Relaxed surfaces of La12AgTa3O28 (P2/m)

Miller indices refer to the conventional cell with roughly a = 7.6 Å, b = 11.2 Å, c = 7.7 Å, beta = 89.8°. A slab's termination, or an adsorbate's site, needn't be the most stable one. Unless it was free, the lattice is the bulk crystal's, which may come from another functional.

A (011) slab (2 Ag, 24 La, 56 O and 6 Ta atoms), relaxed in r2SCAN with the first 34 atoms held:
88
Lattice="7.5671 0 0 0.045 13.6211 0 0 0 28.3852" pbc="T T F"
O 6.193 8.11 12.026
O 5.203 1.336 12.055
La 6.07 3.635 12.467
La 5.307 10.465 12.466
La 0 0 12.601
Ag 3.784 0 12.601
Ta 0.023 6.811 12.601
La 3.806 6.811 12.601
La 2.306 3.156 12.735
La 1.543 9.987 12.734
O 2.41 12.286 13.147
O 1.419 5.511 13.175
O 0.212 2.308 13.364
O 3.621 9.108 13.365
O 6.193 5.815 13.614
O 5.248 12.64 13.658
O 3.206 1.102 14.194
O 0.515 7.911 14.192
O 5.199 3.197 14.788
O 6.213 10.019 14.783
O 3.621 6.716 15.02
O 0.257 13.522 15.029
O 2.414 3.49 15.211
O 1.444 10.31 15.203
La 1.543 5.816 15.62
La 2.351 12.635 15.601
La 0.023 2.205 15.787
Ta 3.806 2.205 15.787
Ta 0.045 9.016 15.787
La 3.829 9.016 15.787
La 5.307 5.397 15.973
La 6.115 12.215 15.955
O 5.199 0.92 16.364
O 6.213 7.722 16.372
O 3.414 9.969 8.04
O 1.413 5.586 8.534
O 5.283 12.367 8.592
O 5.987 5.489 8.723
O 0.095 9.155 8.817
O 3.615 2.426 8.925
O 2.39 12.667 8.905
O 7.026 2.864 9.016
La 2.157 8.35 9.205
Ta 3.709 11.328 9.27
La 1.554 1.389 9.372
Ta 0.02 4.654 9.379
La 3.586 4.678 9.388
La 7.366 11.412 9.465
La 5.219 0.873 9.597
La 5.959 7.884 9.627
O 5.299 10.152 10.095
O 7.349 0.13 10.191
O 3.853 7 10.154
O 1.454 3.689 10.497
O 2.516 10.335 10.526
O 4.461 12.556 11.032
O 7.105 5.566 11.064
O 2.307 0.987 11.58
O 1.368 7.778 11.553
O 4.063 4.506 11.718
O 7.418 11.33 11.808
O 7.4 4.514 16.606
O 4.011 11.272 16.613
O 2.418 1.238 16.804
O 1.49 8.003 16.775
O 4.494 3.273 17.287
O 7.149 10.063 17.356
O 1.239 12.323 17.785
O 2.345 5.5 17.998
O 7.401 2.063 18.23
O 4.022 8.863 18.249
O 6.076 12.508 18.31
O 5.186 5.83 18.466
La 5.275 1.27 18.775
La 6.162 8.129 18.759
Ag 3.777 4.432 18.979
La 7.568 4.432 18.966
La 2.192 7.682 19.007
La 4.014 11.236 18.97
La 1.59 0.762 19.125
Ta 0.103 11.34 19.105
O 2.264 3.218 19.547
O 1.501 10.047 19.473
O 3.68 13.474 19.535
O 0.224 6.695 19.606
O 6.121 10.298 19.814
O 5.314 3.458 19.863
O 0.414 12.714 20.313

A (011) slab (2 Ag, 24 La, 56 O and 6 Ta atoms), relaxed in r2SCAN with the first 34 atoms held:
88
Lattice="7.5671 0 0 0.045 13.6211 0 0 0 28.3852" pbc="T T F"
O 6.193 8.11 12.026
O 5.203 1.336 12.055
La 6.07 3.635 12.467
La 5.307 10.465 12.466
La 0 0 12.601
Ag 3.784 0 12.601
Ta 0.023 6.811 12.601
La 3.806 6.811 12.601
La 2.306 3.156 12.735
La 1.543 9.987 12.734
O 2.41 12.286 13.147
O 1.419 5.511 13.175
O 0.212 2.308 13.364
O 3.621 9.108 13.365
O 6.193 5.815 13.614
O 5.248 12.64 13.658
O 3.206 1.102 14.194
O 0.515 7.911 14.192
O 5.199 3.197 14.788
O 6.213 10.019 14.783
O 3.621 6.716 15.02
O 0.257 13.522 15.029
O 2.414 3.49 15.211
O 1.444 10.31 15.203
La 1.543 5.816 15.62
La 2.351 12.635 15.601
La 0.023 2.205 15.787
Ta 3.806 2.205 15.787
Ta 0.045 9.016 15.787
La 3.829 9.016 15.787
La 5.307 5.397 15.973
La 6.115 12.215 15.955
O 5.199 0.92 16.364
O 6.213 7.722 16.372
O 3.415 9.969 8.041
O 1.414 5.589 8.534
O 5.283 12.365 8.588
O 5.988 5.491 8.721
O 0.096 9.155 8.815
O 3.616 2.425 8.922
O 2.39 12.667 8.905
O 7.024 2.866 9.016
La 2.157 8.35 9.204
Ta 3.71 11.328 9.27
La 1.552 1.393 9.373
Ta 0.02 4.656 9.379
La 3.587 4.678 9.387
La 7.368 11.413 9.463
La 5.216 0.87 9.599
La 5.961 7.884 9.626
O 5.3 10.151 10.092
O 7.349 0.129 10.188
O 3.854 7.001 10.152
O 1.457 3.689 10.492
O 2.516 10.336 10.525
O 4.461 12.554 11.031
O 7.105 5.565 11.063
O 2.308 0.987 11.576
O 1.368 7.778 11.552
O 4.063 4.507 11.714
O 7.418 11.33 11.804
O 7.402 4.519 16.611
O 4.014 11.276 16.61
O 2.408 1.232 16.799
O 1.494 8.003 16.771
O 4.468 3.27 17.27
O 7.15 10.064 17.356
O 1.242 12.321 17.788
O 2.298 5.494 18.025
O 7.4 2.069 18.232
O 4.013 8.885 18.245
O 6.083 12.515 18.316
O 5.102 5.89 18.465
La 5.26 1.313 18.764
La 6.15 8.132 18.763
La 0.067 4.429 18.97
Ag 3.749 4.468 19.012
La 2.189 7.695 19.007
La 4.014 11.252 18.968
La 1.587 0.763 19.121
Ta 0.101 11.343 19.109
O 1.493 10.043 19.477
O 3.687 13.491 19.534
O 2.256 3.207 19.562
O 0.215 6.704 19.607
O 5.32 3.509 19.847
O 6.116 10.307 19.817
O 0.433 12.704 20.323

A (011) slab (2 Ag, 24 La, 56 O and 6 Ta atoms), relaxed in r2SCAN with the first 36 atoms held:
88
Lattice="7.5671 0 0 0.045 13.6211 0 0 0 27.8535" pbc="T T F"
La 1.543 5.816 11.897
La 2.351 12.635 11.878
La 0.023 2.205 12.064
Ta 3.806 2.205 12.064
Ta 0.045 9.016 12.064
La 3.829 9.016 12.064
La 6.115 12.215 12.232
La 5.307 5.397 12.25
O 5.199 0.92 12.64
O 6.213 7.722 12.649
O 7.401 4.509 12.822
O 4.036 11.316 12.831
O 2.414 1.213 13.064
O 1.444 8.013 13.069
O 4.407 3.308 13.658
O 7.142 10.12 13.66
O 2.41 5.392 14.194
O 1.464 12.216 14.237
O 7.401 2.102 14.488
O 4.036 8.923 14.487
O 5.248 5.746 14.705
O 6.238 12.52 14.676
La 5.307 1.254 15.116
La 6.115 8.045 15.117
La 0.045 4.41 15.251
Ag 3.829 4.41 15.251
Ta 0.068 11.221 15.251
La 3.851 11.221 15.251
La 1.543 0.776 15.385
La 2.351 7.566 15.386
O 2.41 3.075 15.797
O 1.464 9.921 15.825
O 0.257 6.718 16.014
O 3.666 13.518 16.015
O 5.248 3.429 16.308
O 6.238 10.225 16.264
O 7.007 5.443 7.552
O 2.15 0.598 8.012
O 1.548 7.424 8.135
O 5.04 1.471 8.303
O 7.41 11.325 8.299
O 6.004 8.027 8.368
O 3.846 4.607 8.586
Ta 7.392 6.818 8.722
La 7.407 0.036 8.842
La 6.007 3.62 8.783
La 3.787 6.873 8.77
Ag 3.926 13.462 8.753
La 5.318 10.505 8.925
La 2.533 2.695 9.004
La 1.499 9.949 9.092
O 2.984 11.768 9.282
O 0.27 2.36 9.513
O 3.608 9.062 9.624
O 5.462 12.683 9.822
O 6.957 5.626 10.181
O 0.493 8.014 10.45
O 3.193 1.092 10.628
O 5.27 3.194 11.076
O 3.621 6.678 11.121
O 6.107 10.017 11.093
O 0.283 13.514 11.18
O 2.444 3.556 11.404
O 1.383 10.374 11.457
O 3.193 5.474 16.821
O 0.554 12.298 16.811
O 6.446 0.948 17.245
O 5.019 7.739 17.241
O 0.275 4.234 17.697
O 3.663 11.06 17.679
O 1.607 1.089 17.774
O 2.317 7.893 17.776
La 2.441 3.476 18.157
La 1.539 10.263 18.2
La 0.273 6.603 18.407
La 3.688 13.423 18.422
La 6.071 3 18.624
Ta 3.941 6.763 18.576
La 5.445 9.824 18.587
Ta 7.607 13.533 18.555
O 5.35 5.505 18.944
O 6.159 12.322 18.949
O 4.038 2.025 19.005
O 7.465 8.842 18.971
O 2.396 5.691 19.234
O 1.567 12.489 19.261
O 7.294 1.309 19.766
O 4.223 8.139 19.781

A (110) slab (2 Ag, 24 La, 56 O and 6 Ta atoms), relaxed in r2SCAN with the first 34 atoms held:
88
Lattice="7.7507 0 0 -0.044 13.5175 0 0 0 28.1808" pbc="T T F"
La 5.757 5.931 11.982
La 5.787 12.715 11.975
Ta 3.853 2.118 12.151
Ag 7.729 2.118 12.151
Ta 3.831 8.877 12.151
Ta 7.707 8.877 12.151
La 1.876 5.038 12.327
La 1.905 11.822 12.32
O 0.297 0.157 12.536
O 3.604 0.19 12.531
O 0.22 6.937 12.527
O 3.573 6.938 12.528
O 5.769 8.607 12.549
O 5.795 1.788 12.639
O 0.297 2.492 14.114
O 3.604 2.485 14.081
O 0.22 9.252 14.09
O 3.573 9.25 14.09
O 5.788 5.663 14.309
O 5.765 12.417 14.301
O 1.919 5.443 14.634
O 1.898 12.193 14.632
La 5.831 3.371 14.794
La 5.757 10.133 14.82
La 0 0 15.286
La 3.875 0 15.286
La -0.022 6.759 15.286
La 3.853 6.759 15.286
La 1.949 3.384 15.751
La 1.876 10.146 15.777
O 5.809 1.325 15.939
O 5.788 8.074 15.937
O 1.942 1.101 16.271
O 1.919 7.854 16.263
O 5.846 3.179 8.102
O 0.171 6.555 8.112
O 5.853 9.936 8.111
O 0.138 13.34 8.133
O 1.902 3.003 8.407
O 1.885 9.764 8.404
La 6.005 0.949 8.529
La 6.01 7.699 8.517
La 0.01 4.338 8.993
La 0.003 11.115 8.987
La 3.899 3.993 9.228
La 3.896 10.747 9.233
La 1.778 7.693 9.405
La 1.776 0.945 9.458
O 5.565 5.687 9.622
O 5.551 12.443 9.625
O 2.057 5.429 10.017
O 2.054 12.187 10.004
O 4.111 1.74 10.194
O 7.404 1.724 10.214
O 4.094 8.497 10.184
O 7.424 8.462 10.23
O 1.926 2.465 11.649
O 7.411 4.089 11.718
O 1.892 9.159 11.725
O 7.447 10.816 11.708
O 4.141 4.03 11.768
O 4.124 10.796 11.764
O 7.391 11.219 16.172
O 7.403 4.451 16.338
O 4.078 4.34 16.37
O 4.067 11.116 16.394
O 4.166 6.625 17.749
O 1.856 11.739 17.704
O 4.158 13.384 17.773
O 1.828 4.88 17.853
Ta 7.654 4.562 18.171
Ag 7.691 11.354 18.25
O 7.455 13.37 18.188
La 5.772 1.527 18.272
La 5.799 8.36 18.276
O 0.27 9.371 18.313
Ta 3.862 4.628 18.399
Ta 3.902 11.377 18.393
O 7.504 6.493 18.499
La 2.037 0.674 18.593
O 0.255 2.733 18.614
O 3.548 2.706 18.638
La 2.055 7.514 18.59
O 3.547 9.458 18.629
O 5.782 4.239 18.699
O 5.764 10.949 18.795
O 3.291 5.597 19.874
O 3.173 12.291 19.854

A (001) slab (2 Ag, 24 La, 56 O and 6 Ta atoms), relaxed in r2SCAN with the first 40 atoms held:
88
Lattice="7.5671 0 0 0 11.201 0 0 0 31.7077" pbc="T T F"
O 2.414 1.385 12.264
O 6.193 4.205 12.273
O 6.193 6.996 12.273
O 2.414 9.816 12.264
O 4.407 0 13.945
O 7.401 1.464 13.941
La 1.543 3.065 13.923
O 3.621 4.146 13.942
O 0.515 5.601 13.941
O 3.621 7.055 13.942
La 1.543 8.136 13.923
O 7.401 9.737 13.941
La 5.307 2.519 13.975
La 5.307 8.682 13.975
O 2.41 1.409 15.571
O 6.213 4.204 15.626
O 6.213 6.997 15.626
O 2.41 9.792 15.571
La 0.045 0 15.882
Ag 3.829 0 15.882
Ta 0.045 5.601 15.882
La 3.829 5.601 15.882
O 1.444 4.204 16.137
O 1.444 6.997 16.137
O 5.248 1.409 16.193
O 5.248 9.792 16.193
O 3.251 0 17.819
O 0.257 1.464 17.822
La 2.351 2.519 17.788
La 6.115 3.065 17.84
O 4.036 4.146 17.821
O 7.142 5.601 17.822
O 4.036 7.055 17.821
La 6.115 8.136 17.84
La 2.351 8.682 17.788
O 0.257 9.737 17.822
O 5.244 1.385 19.5
O 1.464 4.205 19.49
O 1.464 6.996 19.49
O 5.244 9.816 19.5
O 2.199 0.711 7.508
O 2.199 10.491 7.508
Ag 4.111 0 7.944
La 7.295 0 8.327
O 5.479 1.446 8.295
O 5.479 9.755 8.295
O 0.205 1.498 10.037
O 0.205 9.703 10.037
La 6.046 3.193 10.086
O 7.01 5.601 10.069
La 6.046 8.008 10.086
O 3.237 0 10.173
La 2.381 2.364 10.171
O 3.96 3.94 10.211
O 3.96 7.261 10.211
La 2.381 8.837 10.171
O 5.245 1.396 11.723
O 1.424 4.178 11.689
O 1.424 7.023 11.689
O 5.245 9.805 11.723
La 3.688 5.601 11.938
Ta 7.554 5.601 11.906
Ta 3.872 0 11.987
La 7.561 0 12.066
Ta 0.057 5.601 19.685
La 3.915 5.601 19.721
La 0.216 0 19.793
Ta 3.916 0 19.887
O 2.454 1.399 20.045
O 6.224 4.218 20.026
O 6.224 6.983 20.026
O 2.454 9.802 20.045
O 7.489 1.633 21.531
O 7.489 9.568 21.531
La 1.598 3.11 21.646
O 0.518 5.601 21.645
La 1.598 8.091 21.646
O 4.414 0 21.718
La 5.463 2.445 21.717
O 3.736 4.134 21.723
O 3.736 7.067 21.723
La 5.463 8.756 21.717
O 6.079 4.28 23.454
Ta 0.076 5.601 23.469
La 4.118 5.601 23.47
O 6.079 6.921 23.454
O 1.341 4.222 23.809
O 1.341 6.979 23.809

A (100) slab (2 Ag, 24 La, 56 O and 6 Ta atoms), relaxed in r2SCAN with the first 37 atoms held:
88
Lattice="7.7507 0 0 0 11.201 0 0 0 29.9693" pbc="T T F"
O 5.809 1.464 11.993
O 5.809 9.737 11.993
La 0 0 12.193
La 3.875 0 12.193
Ta 0 5.601 12.193
Ta 3.875 5.601 12.193
O 1.942 1.464 12.393
O 1.942 9.737 12.393
O 5.813 5.601 12.674
O 0.264 4.204 13.59
O 3.617 4.205 13.591
O 0.264 6.997 13.59
O 3.617 6.996 13.591
La 5.801 3.065 13.702
La 5.801 8.136 13.702
La 1.92 2.519 14.487
La 1.92 8.682 14.487
O 4.147 1.385 14.582
O 7.453 1.409 14.559
O 4.147 9.816 14.582
O 7.453 9.792 14.559
O 1.956 0 15.387
O 5.832 4.146 15.78
O 5.832 7.055 15.78
Ag 0.022 0 15.976
Ta 3.897 0 15.976
La 0.022 5.601 15.976
La 3.897 5.601 15.976
O 1.963 4.146 16.173
O 1.963 7.055 16.173
O 5.839 0 16.566
O 0.341 1.409 17.394
O 3.648 1.385 17.37
O 0.341 9.792 17.394
O 3.648 9.816 17.37
La 5.875 2.519 17.465
La 5.875 8.682 17.465
O 2.424 0 7.291
O 5.534 0 8.216
O 5.824 4.173 8.281
O 5.824 7.028 8.281
Ag 0.805 0 8.623
Ta 3.759 0 8.603
O 1.94 4.203 8.637
La 3.918 5.601 8.645
La 7.735 5.601 8.607
O 1.94 6.998 8.637
O 3.63 1.415 9.813
La 5.88 2.543 9.802
La 5.88 8.658 9.802
O 3.63 9.786 9.813
O 0.207 1.364 9.974
O 0.207 9.837 9.974
La 1.93 3.082 10.591
La 1.93 8.119 10.591
O 4.149 4.213 10.777
O 7.483 4.216 10.766
O 4.149 6.988 10.777
O 7.483 6.985 10.766
O 1.935 5.601 11.684
O 4.186 4.245 18.225
O 7.525 4.24 18.229
O 4.186 6.956 18.225
O 7.525 6.961 18.229
La 2.001 3.07 18.254
La 2.001 8.131 18.254
O 1.984 5.601 19.18
O 5.861 1.555 19.653
Ta 0.039 5.601 19.695
Ta 3.941 5.601 19.702
O 5.861 9.646 19.653
La 0.048 0 19.981
La 3.932 0 20.014
O 1.989 1.452 20.009
O 1.989 9.749 20.009
O 5.859 5.601 20.271
O 0.37 4.126 20.937
O 3.596 4.122 20.93
O 0.37 7.075 20.937
O 3.596 7.079 20.93
La 5.863 2.952 21.378
La 5.863 8.249 21.378
La 1.983 2.6 21.934
La 1.983 8.602 21.934
O 4.049 1.542 21.98
O 7.675 1.54 21.973
O 4.049 9.659 21.98
O 7.675 9.661 21.973
